Relaxed point defects in Ag2Zn2W2O9 (P-3c1)

Each is one defect in a periodic cell, named by the atoms that it adds and removes. Nearby atoms may have rearranged, and its site needn't be the most stable one. Unless it was free, the lattice is the bulk crystal's, which may come from another functional.

Ag in place of one Zn atom (Ag17O72W16Zn15, charge -1), loosely relaxed in r2SCAN:
120
Lattice="10.4858 0 0 5.2429 9.081 0 0 0 15.5842" pbc="T T T"
Ag 5.302 3.012 0.247
Ag 13.072 7.529 0.243
Ag 7.855 7.618 0.249
Ag 10.487 3.025 0.346
O 3.262 3.074 1.439
O 8.886 0.183 1.457
O 8.825 5.837 1.473
O 3.619 0.221 1.604
O 6.241 1.301 1.613
O 6.236 4.71 1.582
O 3.581 5.873 1.578
O 5.915 7.589 1.573
O 11.11 7.575 1.59
O 0.974 1.315 1.722
O 8.517 3.042 1.718
O 11.479 4.733 1.714
W 2.689 4.507 2.345
W 7.86 4.616 2.359
W 15.664 9.036 2.352
W 10.484 9.079 2.355
Zn 2.593 1.452 3.118
Zn 7.827 1.564 3.116
Zn 5.244 6.051 3.144
Zn 10.543 6.057 3.115
O 4.155 4.561 3.812
O 7.077 5.867 3.824
O 4.491 7.738 3.815
O 1.449 0 3.941
O 9.624 1.074 3.888
O 4.507 1.28 3.881
O 2.122 3.262 3.877
O 7.136 3.28 3.941
O 9.217 4.738 3.899
O 12.371 5.801 3.936
O 9.746 7.806 3.871
O 11.952 9.073 3.879
Ag 10.488 3.019 4.589
Zn 13.137 7.553 4.649
Zn 5.233 3.058 4.653
Zn 7.84 7.548 4.663
W 2.623 4.536 5.435
W 7.861 4.544 5.448
W 10.485 9.078 5.411
W 15.723 9.078 5.444
O 3.657 3.23 6.146
O 6.186 4.432 6.104
O 13.855 6.035 6.1
O 6.159 7.679 6.105
O 14.072 8.829 6.149
O 5.885 1.492 6.178
O 8.467 6.093 6.163
O 11.456 7.766 6.168
O 8.858 8.882 6.158
O 11.123 1.325 6.438
O 8.692 3.322 6.44
O 11.633 4.426 6.426
Ag 7.846 1.428 7.53
Ag 2.705 1.532 7.526
Ag 5.237 6.048 7.531
Ag 10.424 6.108 7.53
Ag 5.28 3.06 8.007
Ag 13.118 7.517 8.003
Ag 7.812 7.588 8.008
Ag 10.487 3.029 8.06
O 1.625 0.178 9.418
O 6.869 0.195 9.4
O 4.264 1.306 9.391
O 9.498 1.305 9.427
O 1.987 3.028 9.425
O 7.209 3.045 9.413
O 4.26 4.723 9.418
O 9.492 4.746 9.433
O 6.889 5.864 9.413
O 12.145 5.855 9.408
O 4.584 7.572 9.414
O 9.846 7.575 9.394
W 10.486 9.079 10.144
W 2.628 4.541 10.156
W 7.859 4.545 10.159
W 5.24 9.073 10.158
Zn 2.615 1.513 10.899
Zn 7.869 1.517 10.901
Zn 10.487 6.047 10.9
Zn 5.243 6.053 10.907
O 3.771 0.004 11.676
O 5.984 1.273 11.679
O 11.217 1.275 11.691
O 3.366 3.257 11.698
O 8.606 3.261 11.688
O 6.392 4.543 11.691
O 11.637 4.536 11.685
O 3.361 5.814 11.692
O 8.598 5.821 11.701
O 5.98 7.796 11.692
O 11.221 7.795 11.679
O 14.253 9.076 11.699
Zn 5.248 3.022 12.47
Zn 10.486 3.026 12.476
Zn 7.864 7.574 12.471
Zn 13.101 7.562 12.47
W 10.477 0.001 13.226
W 2.624 4.53 13.223
W 7.871 4.546 13.224
W 10.486 9.08 13.216
O 4.605 1.503 13.965
O 9.846 1.505 13.982
O 6.887 3.222 13.951
O 12.117 3.23 13.971
O 4.244 4.348 13.974
O 9.491 4.337 13.976
O 7.215 6.036 13.98
O 12.455 6.04 13.956
O 9.498 7.774 13.96
O 14.753 7.766 13.972
O 6.871 8.889 13.954
O 12.109 8.877 13.962
Ag 2.562 1.506 15.327
Ag 7.884 1.56 15.331
Ag 10.51 6.009 15.329
Ag 5.241 6.051 15.346

Ag in place of one W atom (Ag17O72W15Zn16, charge -5), loosely relaxed in r2SCAN:
120
Lattice="10.4858 0 0 5.2429 9.081 0 0 0 15.5842" pbc="T T T"
Ag 5.258 3.015 0.206
Ag 10.294 3.07 0.337
Ag 13.145 7.347 0.323
Ag 7.986 7.704 0.355
Ag 10.506 0.142 0.933
O 6.008 7.137 1.127
O 8.329 0.244 1.163
O 1.396 1.793 1.176
O 5.911 1.37 1.609
O 3.507 3.332 1.598
O 6.362 4.461 1.561
O 11.529 4.825 1.72
O 8.888 5.781 1.703
O 11.036 7.585 1.694
O 3.498 0.104 1.987
O 8.64 2.977 1.972
O 3.57 6.036 2.017
W 5.227 0.016 2.507
W 7.854 4.52 2.493
W 2.653 4.564 2.516
Zn 5.372 6.736 2.848
Zn 8.354 1.078 2.854
Zn 2.037 1.321 2.888
Zn 10.487 6.05 3.234
O 6.783 0.021 3.871
O 1.867 3.199 3.873
O 7.07 5.88 3.852
O 4.589 1.245 4.104
O 9.714 1.373 4.15
O 7.1 3.374 4.086
O 4.01 4.476 4.117
O 9.318 4.599 4.093
O 12.323 5.784 4.119
O 9.808 7.788 4.098
O 14.925 7.74 4.161
O 6.809 9.065 4.157
Zn 5.238 3.027 4.354
Zn 10.472 3.069 4.639
Zn 7.904 7.562 4.634
Zn 13.078 7.544 4.656
W 10.482 0.006 5.413
W 5.328 0.066 5.543
W 7.758 4.595 5.528
W 2.624 4.433 5.555
O 11.39 4.225 6.148
O 8.437 6.185 6.132
O 11.604 7.764 6.151
O 6.073 1.499 6.324
O 11.003 1.511 6.344
O 3.489 3.071 6.339
O 6.147 4.523 6.316
O 14.157 8.792 6.343
O 6.271 7.883 6.352
O 8.674 3.439 6.516
O 13.647 5.805 6.545
O 9.113 8.926 6.529
Ag 10.48 6.054 7.337
Ag 2.468 1.389 7.49
Ag 8.042 1.456 7.483
Ag 5.209 6.239 7.486
Ag 5.247 3.029 7.958
Ag 10.517 3.052 8.043
Ag 7.864 7.514 8.04
Ag 13.066 7.593 8.046
O 1.638 0.194 9.4
O 6.872 0.183 9.426
O 4.27 1.32 9.384
O 9.499 1.302 9.395
O 1.976 3.03 9.423
O 7.21 3.023 9.386
O 4.266 4.715 9.394
O 9.495 4.733 9.381
O 6.896 5.846 9.426
O 12.127 5.84 9.373
O 4.608 7.554 9.399
O 9.851 7.565 9.367
W 5.229 -0.001 10.121
W 2.638 4.541 10.125
W 7.868 4.515 10.129
W 5.246 9.071 10.123
Zn 10.488 6.045 10.787
Zn 2.631 1.512 10.858
Zn 7.857 1.503 10.862
Zn 5.251 6.034 10.863
O 9.014 0.008 11.63
O 0.76 1.26 11.631
O 8.637 3.254 11.648
O 13.826 5.828 11.647
O 5.973 7.777 11.634
O 9.008 9.04 11.642
O 5.976 1.27 11.651
O 3.37 3.252 11.653
O 6.396 4.522 11.653
O 11.625 4.546 11.655
O 8.625 5.808 11.663
O 11.219 7.77 11.653
Zn 5.248 3.016 12.461
Zn 10.515 3.001 12.484
Zn 7.841 7.54 12.495
Zn 13.111 7.585 12.484
W 7.914 4.538 13.187
W 13.079 4.56 13.182
W 10.474 9.02 13.178
W 5.247 9.071 13.174
O 9.861 1.532 13.838
O 14.708 7.762 13.842
O 6.894 8.843 13.845
O 4.577 1.479 13.879
O 6.913 3.195 13.883
O 12.129 3.236 13.893
O 4.254 4.362 13.882
O 7.233 6.019 13.898
O 12.098 8.865 13.889
O 9.512 4.357 13.986
O 12.434 6.038 13.972
O 9.517 7.727 13.976
Ag 2.889 1.509 15.294
Ag 7.743 1.688 15.294
Ag 5.119 5.839 15.292
Ag 10.491 6.046 15.494

Ag in place of one W atom (Ag17O72W15Zn16, charge -4, atomic moments summing to 0.9 μB), loosely relaxed in r2SCAN:
120
Lattice="10.4858 0 0 5.2429 9.081 0 0 0 15.5842" pbc="T T T"
Ag 5.204 3.043 0.206
Ag 13.074 7.271 0.319
Ag 7.974 7.643 0.311
Ag 10.427 3.082 0.511
Ag 10.39 0.41 1.2
O 1.515 1.627 1.248
O 5.934 7.507 1.171
O 8.4 0.041 1.336
O 6.389 4.632 1.328
O 5.95 1.24 1.393
O 8.936 5.729 1.63
O 11.657 4.754 1.668
O 3.57 3.184 1.782
O 11.062 7.494 1.758
O 8.494 2.933 1.852
O 8.78 9.078 1.923
O 3.736 5.922 1.981
W 7.802 4.536 2.382
W 10.501 9.077 2.441
W 2.742 4.536 2.561
Zn 8.226 1.139 2.944
Zn 5.376 6.819 2.858
Zn 2.314 1.365 3.019
Zn 10.519 6.03 3.209
O 7.039 5.898 3.723
O 6.742 0.058 3.853
O 1.869 3.21 3.938
O 4.5 1.243 3.972
O 7.074 3.399 3.959
O 9.302 4.604 3.994
O 9.705 1.407 4.113
O 12.349 5.807 4.063
O 9.796 7.794 4.1
O 4.014 4.442 4.203
O 14.897 7.773 4.181
O 6.802 9.071 4.153
Zn 5.255 2.988 4.601
Zn 7.866 7.557 4.601
Zn 10.464 3.086 4.663
Zn 13.064 7.566 4.722
W 10.459 0.045 5.408
W 7.764 4.587 5.425
W 5.229 0.053 5.483
W 2.596 4.467 5.587
O 8.394 6.187 6.046
O 5.924 1.624 6.115
O 11.338 4.326 6.14
O 6.131 4.5 6.187
O 11.564 7.855 6.175
O 10.997 1.571 6.302
O 14.115 8.891 6.325
O 8.65 3.425 6.426
O 6.207 7.924 6.389
O 3.418 3.161 6.495
O 13.616 5.914 6.481
O 9.049 8.956 6.513
Ag 7.88 1.495 7.448
Ag 10.437 6.094 7.374
Ag 2.42 1.398 7.527
Ag 5.221 6.18 7.455
Ag 5.278 3.05 7.991
Ag 10.471 3.04 8.029
Ag 7.835 7.482 8.023
Ag 13.084 7.607 8.055
O 1.636 0.192 9.401
O 6.855 0.186 9.393
O 4.261 1.309 9.386
O 9.491 1.294 9.386
O 1.969 3.032 9.442
O 7.214 3.017 9.4
O 4.264 4.719 9.415
O 9.503 4.712 9.391
O 6.905 5.829 9.445
O 12.129 5.843 9.396
O 4.614 7.55 9.374
O 9.842 7.551 9.353
W 2.63 4.539 10.146
W 5.24 9.062 10.111
W 10.465 9.066 10.111
W 7.884 4.505 10.155
Zn 10.495 6.031 10.828
Zn 2.627 1.502 10.868
Zn 7.867 1.49 10.851
Zn 5.26 6.022 10.86
O 0.753 1.26 11.637
O 5.987 1.254 11.638
O 5.984 7.769 11.62
O 11.231 7.766 11.645
O 9.014 9.026 11.643
O 14.262 9.072 11.628
O 3.376 3.244 11.673
O 8.639 3.237 11.674
O 6.406 4.5 11.683
O 11.642 4.541 11.686
O 3.361 5.814 11.675
O 8.633 5.79 11.68
Zn 5.258 2.996 12.444
Zn 10.524 3.001 12.53
Zn 7.849 7.516 12.482
Zn 13.13 7.567 12.48
W 2.628 4.538 13.208
W 7.908 4.5 13.221
W 10.496 9.014 13.168
W 5.265 9.066 13.16
O 14.744 7.75 13.846
O 4.594 1.475 13.858
O 9.876 1.5 13.885
O 6.944 3.164 13.949
O 12.147 3.227 13.928
O 4.274 4.338 13.928
O 7.238 5.997 13.925
O 6.901 8.828 13.854
O 12.123 8.865 13.881
O 9.523 4.339 13.995
O 12.477 6.028 13.999
O 9.54 7.72 13.967
Ag 2.92 1.453 15.268
Ag 7.861 1.543 15.339
Ag 5.148 6.03 15.304
Ag 10.496 6.016 15.453

Zn in place of one O atom (Ag16O71W16Zn17, charge +2), relaxed in r2SCAN:
120
Lattice="10.4858 0 0 5.2429 9.081 0 0 0 15.5842" pbc="T T T"
Ag 5.435 2.955 0.205
Ag 7.881 7.537 0.249
Ag 13.013 7.493 0.368
Ag 10.487 2.932 0.789
O 6.245 1.171 1.442
O 8.799 5.726 1.434
O 3.374 3.097 1.5
O 3.634 0.13 1.599
O 8.939 0.159 1.635
O 8.4 2.927 1.637
O 6.198 4.668 1.626
O 11.545 4.755 1.628
O 5.943 7.514 1.616
O 3.643 5.879 1.699
O 11.09 7.471 1.651
O 1.09 1.207 1.792
W 7.849 4.515 2.329
W 10.511 9.051 2.319
W 2.692 4.496 2.365
W 5.276 8.954 2.438
Zn 7.913 1.477 3.121
Zn 2.619 1.421 3.222
Zn 5.247 5.988 3.157
Zn 10.552 6.023 3.164
O 4.512 1.224 3.843
O 1.92 3.22 3.833
O 9.351 4.518 3.807
O 11.985 9.071 3.844
O 7.126 3.223 3.915
O 4.117 4.483 3.925
O 7.135 5.764 3.851
O 12.431 5.804 3.943
O 4.531 7.751 3.924
O 9.778 7.759 3.918
O 9.804 1.242 3.968
O 6.745 8.978 4.004
Zn 10.503 3.03 4.576
Zn 5.249 2.949 4.655
Zn 7.911 7.48 4.687
Zn 13.116 7.573 4.678
W 2.641 4.526 5.434
W 7.853 4.476 5.401
W 10.5 9.029 5.401
W 5.287 9.055 5.504
O 5.916 1.482 6.095
O 3.589 3.155 6.133
O 8.861 3.179 6.129
O 11.462 4.275 6.087
O 8.55 6.006 6.088
O 6.279 4.345 6.229
O 11.515 7.758 6.168
O 14.111 8.831 6.188
O 8.909 8.875 6.216
O 11.164 1.415 6.344
O 13.731 5.955 6.313
O 6.213 7.708 6.253
Ag 7.868 1.479 7.506
Ag 5.218 6.046 7.54
Ag 10.463 6.028 7.466
Ag 2.638 1.522 7.577
Ag 5.198 2.958 7.939
Ag 10.473 3.08 7.897
Ag 7.936 7.633 7.993
Ag 13.134 7.66 8.067
O 7.171 3.112 9.22
O 4.215 4.664 9.315
O 6.975 5.931 9.261
O 12.135 5.865 9.285
O 4.22 1.329 9.392
O 9.865 7.585 9.418
O 1.585 0.194 9.497
O 6.865 0.265 9.498
O 9.543 4.582 9.541
O 9.53 1.414 9.573
O 1.771 3.066 9.605
O 4.598 7.574 9.595
W 7.761 4.551 10.063
W 13.115 4.631 10.121
W 5.201 0.039 10.167
W 10.478 0.039 10.266
Zn 10.447 3.121 10.893
Zn 5.194 6.087 10.913
Zn 10.442 6.135 10.884
Zn 7.795 1.45 11.03
Zn 2.611 1.572 10.97
O 6.353 4.596 11.546
O 8.535 3.225 11.625
O 13.791 5.859 11.604
O 3.711 0.052 11.676
O 5.9 1.316 11.721
O 3.321 3.323 11.707
O 11.581 4.619 11.658
O 8.586 5.8 11.654
O 11.152 7.855 11.718
O 11.152 1.363 11.782
O 6.021 7.886 11.847
O 14.214 9.055 11.842
Zn 7.967 7.534 12.421
Zn 5.177 3.093 12.496
Zn 12.986 7.601 12.477
W 7.863 4.556 13.151
W 13.003 4.559 13.191
W 5.194 0.079 13.261
W 5.252 8.979 13.328
Zn 10.268 2.503 13.807
O 6.804 3.266 13.813
O 4.156 4.458 13.914
O 7.186 6.051 13.882
O 12.418 6.133 13.856
O 9.404 7.831 13.936
O 4.514 1.566 13.988
O 9.417 4.281 14.029
O 12.068 3.294 14.069
O 12.028 8.953 14.052
O 1.493 0.026 14.258
O 14.726 7.896 14.283
Ag 8.421 1.277 15.113
Ag 10.495 6.042 15.308
Ag 5.238 5.935 15.382
Ag 2.628 1.612 15.47

Zn in place of one O atom (Ag16O71W16Zn17, charge +4), loosely relaxed in r2SCAN:
120
Lattice="10.4858 0 0 5.2429 9.081 0 0 0 15.5842" pbc="T T T"
Ag 10.623 3.071 0.116
Ag 13.161 7.534 0.087
Ag 5.289 3.117 0.204
O 9.3 0.145 1.042
O 8.696 3.166 1.391
O 11.3 7.682 1.517
O 3.783 0.301 1.585
O 3.499 3.341 1.559
O 6.413 4.88 1.647
O 11.673 4.912 1.583
O 6.535 1.362 1.72
O 8.986 5.937 1.832
O 3.824 6.14 1.769
O 6.441 7.853 1.816
O 1.194 1.497 1.923
W 5.448 0.049 2.309
W 10.537 0.164 2.252
W 7.996 4.445 2.355
W 2.784 4.791 2.375
Zn 8.104 7.498 2.727
Zn 2.964 1.855 2.804
Zn 10.59 6.028 3.138
Zn 5.421 6.025 3.186
Zn 7.748 1.523 3.379
O 9.655 1.229 3.72
O 9.727 7.879 3.734
O 7.185 3.348 3.823
O 2.026 3.387 3.827
O 5.033 7.993 3.838
O 4.573 1.418 3.856
O 12.389 5.928 3.926
O 9.396 4.465 3.956
O 4.157 4.682 3.991
O 7.258 6.051 4.03
O 11.898 9.069 3.992
Zn 10.662 3.005 4.55
Zn 5.206 3.107 4.81
Zn 12.722 7.515 5.061
W 4.994 0.072 5.378
W 15.434 9.033 5.447
W 7.993 4.432 5.482
W 2.624 4.539 5.459
Zn 7.603 7.305 5.572
O 11.127 1.434 5.815
O 8.516 8.97 5.935
O 6.286 4.296 6.057
O 11.449 4.279 6.084
O 13.786 8.982 6.096
O 8.779 3.031 6.206
O 11.059 7.759 6.167
O 5.677 1.463 6.257
O 3.587 3.273 6.268
O 13.618 6.095 6.261
O 5.872 7.794 6.359
O 8.562 5.849 6.46
Ag 2.514 1.442 7.568
Ag 5.2 5.813 7.576
Ag 7.601 1.536 7.653
Ag 10.552 6.066 7.697
Ag 10.498 3.005 7.943
Ag 5.133 2.952 8.231
Ag 13.075 7.42 8.211
Ag 7.793 7.469 8.432
O 9.501 1.229 9.086
O 1.915 3.032 9.241
O 9.335 4.565 9.221
O 6.734 0.053 9.271
O 4.598 7.526 9.32
O 1.586 0.182 9.392
O 4.147 4.72 9.418
O 6.744 5.672 9.396
O 4.144 1.208 9.491
O 11.995 5.79 9.51
O 7.134 2.86 9.58
O 9.752 7.485 9.573
W 10.376 0.004 10.029
W 7.83 4.441 10.147
W 13.016 4.43 10.155
W 10.468 9.029 10.201
Zn 5.169 5.995 10.926
Zn 2.588 1.389 10.953
Zn 10.476 6.039 10.993
Zn 7.768 1.528 11.084
O 8.951 0.028 11.523
O 5.901 1.241 11.647
O 11.159 1.26 11.574
O 3.251 3.195 11.631
O 8.578 5.75 11.555
O 5.904 7.785 11.62
O 8.558 3.253 11.749
O 11.579 4.49 11.713
O 13.772 5.79 11.696
O 6.335 4.477 11.753
O 11.196 7.79 11.757
O 8.963 8.981 11.836
Zn 7.763 7.473 12.175
Zn 5.134 3.004 12.399
Zn 13.117 7.575 12.406
Zn 10.457 3 12.458
W 10.479 0.022 13.117
W 7.835 4.546 13.22
W 13.061 4.555 13.214
W 10.463 9.045 13.287
O 9.755 1.527 13.812
O 7.237 6.175 13.775
O 14.732 7.767 13.833
O 4.696 1.574 13.931
O 4.23 4.333 13.887
O 9.495 4.457 13.908
O 12.168 8.924 13.874
O 12.133 3.194 13.98
O 12.436 6.001 14.046
O 6.796 9.024 13.957
O 6.944 3.39 14.232
O 9.629 7.884 14.335
Ag 2.731 1.54 15.22
Ag 7.851 1.504 15.215
Ag 5.239 6.052 15.169
Ag 10.451 5.987 15.351
Ag 7.728 7.576 15.54

Zn in place of one O atom (Ag16O71W16Zn17, charge +1, atomic moments summing to 0.9 μB), loosely relaxed in r2SCAN:
120
Lattice="10.4858 0 0 5.2429 9.081 0 0 0 15.5842" pbc="T T T"
Ag 5.425 2.984 0.193
Ag 7.855 7.549 0.224
Ag 13.074 7.496 0.315
Ag 10.445 2.923 0.831
O 6.239 1.187 1.449
O 3.358 3.085 1.503
O 8.792 5.747 1.48
O 3.634 0.126 1.599
O 6.179 4.7 1.615
O 11.526 4.741 1.635
O 5.933 7.515 1.616
O 11.118 7.485 1.63
O 8.925 0.148 1.678
O 8.357 2.939 1.698
O 3.62 5.875 1.691
O 1.089 1.199 1.803
W 10.516 9.05 2.309
W 2.681 4.49 2.361
W 7.812 4.535 2.354
W 5.276 8.953 2.454
Zn 7.904 1.48 3.125
Zn 5.23 5.997 3.134
Zn 10.53 6.018 3.129
Zn 2.623 1.423 3.218
O 4.515 1.227 3.84
O 1.907 3.215 3.836
O 9.337 4.519 3.831
O 11.981 9.068 3.846
O 7.1 3.234 3.938
O 4.103 4.488 3.917
O 7.113 5.77 3.874
O 12.412 5.8 3.94
O 4.529 7.742 3.935
O 9.777 7.755 3.903
O 9.798 1.242 3.982
O 6.741 8.979 4.011
Zn 10.487 3.033 4.578
Zn 5.232 2.954 4.676
Zn 7.908 7.478 4.704
Zn 13.114 7.564 4.675
W 2.626 4.525 5.427
W 7.843 4.472 5.42
W 10.502 9.026 5.393
W 5.283 9.051 5.512
O 5.913 1.471 6.107
O 3.589 3.157 6.123
O 11.455 4.266 6.095
O 8.55 6.001 6.101
O 8.846 3.177 6.155
O 6.214 7.701 6.25
O 11.499 7.747 6.17
O 14.103 8.821 6.186
O 8.899 8.878 6.191
O 6.27 4.346 6.255
O 13.723 5.954 6.301
O 11.16 1.407 6.354
Ag 7.874 1.466 7.528
Ag 10.467 6.013 7.501
Ag 2.652 1.544 7.591
Ag 5.208 6.061 7.563
Ag 10.479 3.065 7.925
Ag 5.209 2.93 7.967
Ag 7.978 7.635 7.989
Ag 13.137 7.656 8.082
O 7.18 3.105 9.245
O 7.01 5.918 9.211
O 4.22 4.651 9.299
O 12.148 5.868 9.297
O 1.581 0.152 9.378
O 4.22 1.316 9.436
O 9.893 7.576 9.44
O 6.869 0.276 9.489
O 9.545 1.391 9.512
O 9.559 4.58 9.546
O 1.8 3.068 9.589
O 4.588 7.543 9.566
W 7.778 4.563 10.061
W 13.132 4.624 10.124
W 0.015 0.014 10.21
W 5.226 0.027 10.194
Zn 10.469 6.129 10.92
Zn 7.807 1.469 11.025
Zn 2.646 1.566 10.979
Zn 10.458 3.093 10.954
Zn 5.19 6.135 11.023
O 6.364 4.607 11.536
O 8.552 3.24 11.627
O 8.587 5.828 11.634
O 13.783 5.849 11.62
O 3.731 0.034 11.694
O 5.913 1.315 11.743
O 11.213 1.333 11.675
O 3.346 3.315 11.697
O 11.587 4.598 11.657
O 11.198 7.863 11.743
O 8.979 0.027 11.77
O 6.011 7.856 11.783
Zn 7.916 7.562 12.426
Zn 5.193 3.094 12.509
Zn 13.06 7.625 12.576
W 7.865 4.582 13.137
W 13.007 4.55 13.191
W 5.197 0.071 13.285
W 15.71 9.073 13.275
O 6.826 3.282 13.815
Zn 10.243 2.547 13.927
O 4.161 4.445 13.921
O 7.175 6.071 13.87
O 12.37 6.085 13.884
O 4.512 1.561 14.006
O 12.094 3.257 14.038
O 9.437 4.37 13.986
O 9.415 7.818 13.95
O 1.528 0.018 14.121
O 14.628 7.805 14.056
O 12.021 8.962 14.1
Ag 8.475 1.237 15.123
Ag 5.212 6.039 15.323
Ag 10.478 6.047 15.328
Ag 2.606 1.57 15.455

Zn in place of one O atom (Ag16O71W16Zn17, charge +3, atomic moments summing to 0.6 μB), loosely relaxed in r2SCAN:
120
Lattice="10.4858 0 0 5.2429 9.081 0 0 0 15.5842" pbc="T T T"
Ag 13.142 7.533 0.109
Ag 5.264 3.082 0.226
Ag 10.59 3.056 0.151
O 9.166 0.162 1.189
O 8.683 3.229 1.432
O 3.401 3.22 1.566
O 6.357 4.862 1.612
O 11.596 4.878 1.59
O 11.292 7.688 1.562
O 3.731 0.222 1.664
O 6.457 1.393 1.709
O 3.759 6.016 1.675
O 1.161 1.419 1.832
O 8.908 6.025 1.836
O 6.302 7.749 1.806
W 10.504 0.117 2.31
W 5.438 0.059 2.351
W 7.944 4.522 2.363
W 2.725 4.707 2.353
Zn 8.051 7.649 2.734
Zn 2.855 1.756 2.916
Zn 5.339 6.049 3.158
Zn 10.556 6.039 3.166
Zn 7.784 1.566 3.363
O 9.69 1.285 3.751
O 1.972 3.351 3.845
O 7.158 3.365 3.827
O 4.706 7.911 3.806
O 9.751 7.864 3.821
O 4.564 1.381 3.892
O 4.128 4.63 3.942
O 12.391 5.897 3.901
O 6.71 0.009 3.969
O 9.373 4.515 3.954
O 7.206 5.988 3.98
Zn 10.595 3.025 4.617
Zn 5.222 3.103 4.778
Zn 12.871 7.53 4.935
Zn 7.699 7.471 5.343
W 5.108 0.072 5.431
W 2.627 4.539 5.444
W 15.549 9.042 5.398
W 7.938 4.521 5.469
O 11.123 1.475 5.912
O 6.252 4.331 6.076
O 11.462 4.318 6.109
O 8.692 8.971 6.129
O 13.891 8.984 6.062
O 5.8 1.507 6.238
O 8.787 3.147 6.194
O 3.592 3.263 6.242
O 13.672 6.088 6.215
O 11.24 7.781 6.182
O 5.988 7.776 6.275
O 8.509 5.974 6.391
Ag 2.527 1.478 7.584
Ag 7.711 1.524 7.625
Ag 5.212 5.887 7.572
Ag 10.535 6.076 7.639
Ag 10.498 3.003 7.951
Ag 5.182 2.961 8.183
Ag 13.082 7.433 8.153
Ag 7.806 7.469 8.354
O 9.523 1.243 9.149
O 9.335 4.594 9.194
O 6.756 0.059 9.275
O 1.908 3.006 9.292
O 1.602 0.147 9.424
O 4.152 4.695 9.387
O 6.746 5.692 9.424
O 4.582 7.526 9.354
O 4.174 1.227 9.486
O 12.008 5.782 9.474
O 7.154 2.871 9.557
O 9.764 7.498 9.552
W 7.842 4.446 10.139
W 13.027 4.44 10.145
W 15.637 9.075 10.065
W 10.48 9.034 10.192
Zn 2.596 1.393 10.935
Zn 5.182 5.991 10.91
Zn 10.492 6.047 10.97
Zn 7.776 1.52 11.072
O 8.959 0.024 11.554
O 11.177 1.251 11.606
O 3.261 3.197 11.642
O 8.596 5.745 11.554
O 5.91 1.243 11.654
O 8.569 3.249 11.729
O 11.586 4.495 11.701
O 13.791 5.782 11.674
O 5.907 7.777 11.651
O 11.212 7.789 11.744
O 6.343 4.465 11.75
O 8.971 8.974 11.82
Zn 7.774 7.465 12.175
Zn 5.14 2.992 12.403
Zn 13.129 7.568 12.414
Zn 10.464 3.003 12.474
W 0.006 0.012 13.146
W 7.832 4.53 13.211
W 13.067 4.544 13.204
W 10.467 9.036 13.278
O 9.77 1.521 13.833
O 7.24 6.152 13.776
O 4.669 1.548 13.936
O 4.231 4.321 13.891
O 9.496 4.433 13.893
O 14.742 7.764 13.868
O 12.163 8.92 13.882
O 12.116 3.217 13.993
O 12.457 6.019 14.004
O 6.805 9.01 14
O 6.941 3.359 14.214
O 9.632 7.84 14.293
Ag 7.878 1.508 15.241
Ag 5.24 6.02 15.196
Ag 2.713 1.54 15.26
Ag 10.474 5.971 15.352
Ag 7.735 7.538 15.558

Zn in place of one Ag atom (Ag15O72W16Zn17, charge +1), loosely relaxed in r2SCAN:
120
Lattice="10.4858 0 0 5.2429 9.081 0 0 0 15.5842" pbc="T T T"
Zn 10.485 3.026 0.077
Ag 5.196 3.086 0.24
Ag 7.833 7.48 0.234
Ag 13.181 7.575 0.252
O 11.224 1.433 1.278
O 8.727 3.174 1.281
O 11.503 4.471 1.278
O 6.317 4.731 1.532
O 3.572 5.771 1.545
O 5.842 7.65 1.519
O 3.622 0.169 1.655
O 8.772 0.184 1.71
O 6.223 1.304 1.68
O 3.309 2.956 1.706
O 8.875 5.92 1.698
O 11.134 7.57 1.71
W 10.497 0.102 2.25
W 7.944 4.471 2.255
W 13.013 4.49 2.259
W 5.232 0.006 2.428
Zn 5.239 6.037 3.093
Zn 7.832 1.395 3.221
Zn 2.724 1.554 3.217
Zn 10.396 6.135 3.19
O 1.469 0.095 3.702
O 7.209 3.224 3.718
O 12.292 5.771 3.707
O 9.751 1.298 3.844
O 12.346 3.267 3.848
O 9.349 4.532 3.839
O 7.129 5.806 3.842
O 4.525 7.818 3.841
O 4.567 1.31 3.949
O 4.077 4.527 3.856
O 9.679 7.851 3.99
O 11.952 8.989 3.989
Zn 13.143 7.485 4.517
Zn 5.297 3.068 4.615
Zn 7.776 7.587 4.559
Zn 10.478 3.033 4.686
W 10.458 0.014 5.353
W 2.625 4.526 5.355
W 7.883 4.571 5.353
W 10.474 9.076 5.54
O 6.221 4.324 6.015
O 13.701 6.112 5.987
O 6.275 7.78 5.997
O 11.192 1.508 6.07
O 8.811 3.192 6.079
O 11.451 4.402 6.075
O 5.907 1.521 6.214
O 3.533 3.277 6.235
O 8.53 5.988 6.208
O 14.164 8.949 6.226
O 11.396 7.783 6.349
O 8.846 8.964 6.275
Ag 5.242 6.06 7.473
Ag 2.522 1.592 7.622
Ag 7.941 1.561 7.6
Ag 10.474 5.927 7.624
Ag 10.47 3.016 7.944
Ag 5.32 2.959 8
Ag 13.034 7.54 7.997
Ag 7.884 7.665 7.99
O 4.129 4.597 9.122
O 7.075 5.827 9.123
O 4.539 7.748 9.123
O 6.872 0.233 9.42
O 4.242 1.296 9.42
O 9.874 7.564 9.415
O 1.626 0.205 9.492
O 7.235 3.039 9.475
O 12.123 5.842 9.493
O 9.646 1.458 9.691
O 1.784 3.079 9.686
O 9.554 4.545 9.687
W 5.247 -0.001 10.162
W 2.748 4.617 10.206
W 7.738 4.61 10.199
W 5.251 8.932 10.203
Zn 2.638 1.508 10.907
Zn 7.859 1.504 10.905
Zn 10.491 3.026 10.944
Zn 10.488 6.065 10.909
O 6.387 4.547 11.637
O 3.373 5.819 11.644
O 5.982 7.786 11.642
O 9.03 0.023 11.735
O 5.975 1.278 11.71
O 3.338 3.255 11.735
O 8.623 5.792 11.736
O 11.239 7.807 11.705
O 9.02 9.068 11.706
O 11.233 1.3 11.836
O 8.626 3.24 11.829
O 11.611 4.53 11.838
Zn 5.247 6.05 12.432
Zn 5.228 3.024 12.495
Zn 7.877 7.547 12.495
Zn 13.124 7.582 12.495
W 10.491 9.079 13.226
W 10.506 0.19 13.27
W 8.027 4.426 13.266
W 12.935 4.458 13.267
O 4.264 4.488 13.763
O 7.089 5.977 13.763
O 14.867 7.686 13.765
O 4.631 1.511 13.992
O 6.884 3.229 13.956
O 12.471 6.042 13.968
O 9.484 7.786 13.984
O 12.11 8.849 13.99
O 6.869 8.875 13.963
O 9.858 1.429 14.373
O 12.189 3.279 14.373
O 9.421 4.366 14.372
Ag 2.755 1.38 15.385
Ag 7.684 1.458 15.386
Ag 5.236 6.05 15.363
Ag 10.539 6.243 15.392
